Relaxed surfaces of CdSnP2 (I-42d)

Miller indices refer to the conventional cell with roughly a = 5.9 Å, c = 11.5 Å. A slab's termination, or an adsorbate's site, needn't be the most stable one. Unless it was free, the lattice is the bulk crystal's, which may come from another functional.

A (102) slab (8 Cd, 16 P and 8 Sn atoms), relaxed in r2SCAN+rVV10:
32
Lattice="5.9096 0 0 0 16.5274 0 0 0 20.6347" pbc="T T F"
P 4.401 2.106 6.836
P 4.568 6.156 6.96
P 4.262 14.423 6.966
P 4.441 10.202 7.085
Cd 5.659 12.46 7.649
Cd 5.592 16.486 7.6
Sn 5.616 3.984 7.684
Sn 5.682 8.194 7.806
Cd 3.158 1.94 9.129
Cd 3.03 6.119 9.078
Sn 3.073 10.347 9.196
Sn 3.161 14.429 9.176
P 1.571 4.035 9.333
P 1.639 12.379 9.332
P 1.597 16.434 9.294
P 1.642 8.244 9.408
P 4.596 6.076 11.227
P 4.594 1.941 11.302
P 4.526 10.285 11.301
P 4.551 14.413 11.34
Sn 0.118 3.973 11.439
Cd 0.203 12.38 11.505
Sn 0.207 16.419 11.459
Cd 0.076 8.201 11.557
Sn 2.727 6.126 12.829
Cd 2.704 1.86 12.985
Sn 2.661 10.336 12.95
Cd 2.637 14.361 13.034
P 1.486 4.118 13.55
P 1.613 8.164 13.675
P 1.308 16.424 13.669
P 1.446 12.214 13.799

A (102) slab with CO added as an adsorbate (1 C, 8 Cd, 1 O, 16 P and 8 Sn atoms), relaxed in r2SCAN+rVV10 with the first 16 atoms held:
34
Lattice="5.9096 0 0 0 16.5274 0 0 0 20.6347" pbc="T T F"
P 4.401 2.106 5.586
P 4.568 6.156 5.71
P 4.262 14.423 5.716
P 4.441 10.202 5.835
Sn 5.616 3.984 6.434
Cd 5.659 12.46 6.399
Cd 5.592 16.486 6.35
Sn 5.682 8.194 6.556
Cd 3.03 6.119 7.828
Cd 3.158 1.94 7.879
Sn 3.073 10.347 7.946
Sn 3.161 14.429 7.926
P 1.597 16.434 8.044
P 1.571 4.035 8.083
P 1.639 12.379 8.082
P 1.642 8.244 8.158
P 4.567 6.115 9.997
P 4.565 1.964 10.063
P 4.417 10.214 10.106
Cd 0.041 12.222 10.086
P 4.617 14.423 10.053
Sn 0.079 4.022 10.17
Sn 0.206 16.478 10.181
Cd 0.141 8.256 10.31
Sn 2.682 6.154 11.606
Cd 2.662 1.962 11.74
Cd 2.81 14.805 11.709
P 1.901 12.207 12
P 1.416 4.143 12.293
P 1.617 8.169 12.43
Sn 3.487 9.986 12.506
P 1.226 16.519 12.455
C 0.891 12.441 13.308
O 0.188 12.638 14.204

A (102) slab with CO added as an adsorbate (1 C, 8 Cd, 1 O, 16 P and 8 Sn atoms), relaxed in r2SCAN+rVV10 with the first 16 atoms held:
34
Lattice="5.9096 0 0 0 16.5274 0 0 0 20.6347" pbc="T T F"
P 4.401 2.106 5.586
P 4.568 6.156 5.71
P 4.262 14.423 5.716
P 4.441 10.202 5.835
Sn 5.616 3.984 6.434
Cd 5.659 12.46 6.399
Cd 5.592 16.486 6.35
Sn 5.682 8.194 6.556
Cd 3.03 6.119 7.828
Cd 3.158 1.94 7.879
Sn 3.073 10.347 7.946
Sn 3.161 14.429 7.926
P 1.597 16.434 8.044
P 1.571 4.035 8.083
P 1.639 12.379 8.082
P 1.642 8.244 8.158
P 4.58 1.936 10.047
P 4.597 6.052 9.981
P 4.525 10.266 10.048
P 4.545 14.421 10.094
Sn 0.127 3.948 10.186
Cd 0.187 12.381 10.249
Sn 0.209 16.43 10.205
Cd 0.076 8.178 10.31
Sn 2.734 6.111 11.587
Sn 2.661 10.313 11.693
Cd 2.62 14.345 11.783
Cd 2.791 1.855 11.865
P 1.476 4.117 12.303
P 1.62 8.147 12.437
P 1.299 16.421 12.418
P 1.434 12.186 12.538
C 4.338 1.933 13.936
O 4.844 1.919 14.94

A (102) slab (8 Cd, 16 P and 8 Sn atoms), relaxed in r2SCAN+rVV10 with the first 16 atoms held:
32
Lattice="5.9096 0 0 0 16.5274 0 0 0 20.6347" pbc="T T F"
P 4.401 2.106 5.586
P 4.568 6.156 5.71
P 4.262 14.423 5.716
P 4.441 10.202 5.835
Sn 5.616 3.984 6.434
Cd 5.659 12.46 6.399
Cd 5.592 16.486 6.35
Sn 5.682 8.194 6.556
Cd 3.03 6.119 7.828
Cd 3.158 1.94 7.879
Sn 3.073 10.347 7.946
Sn 3.161 14.429 7.926
P 1.597 16.434 8.044
P 1.571 4.035 8.083
P 1.639 12.379 8.082
P 1.642 8.244 8.158
P 4.54 6.096 9.981
P 4.547 2.016 10.064
P 4.343 10.02 10.07
P 4.433 14.647 10.08
Sn 0.18 0.024 10.165
Sn 0.092 4.042 10.186
Cd 0.145 8.16 10.29
Cd 5.187 12.322 10.304
P 1.741 12.3 10.408
Cd 2.363 14.588 11.514
Sn 2.653 6.199 11.593
Cd 2.658 1.917 11.766
Sn 2.744 10.479 12.009
P 1.44 4.147 12.303
P 1.522 8.189 12.436
P 1.155 16.52 12.457
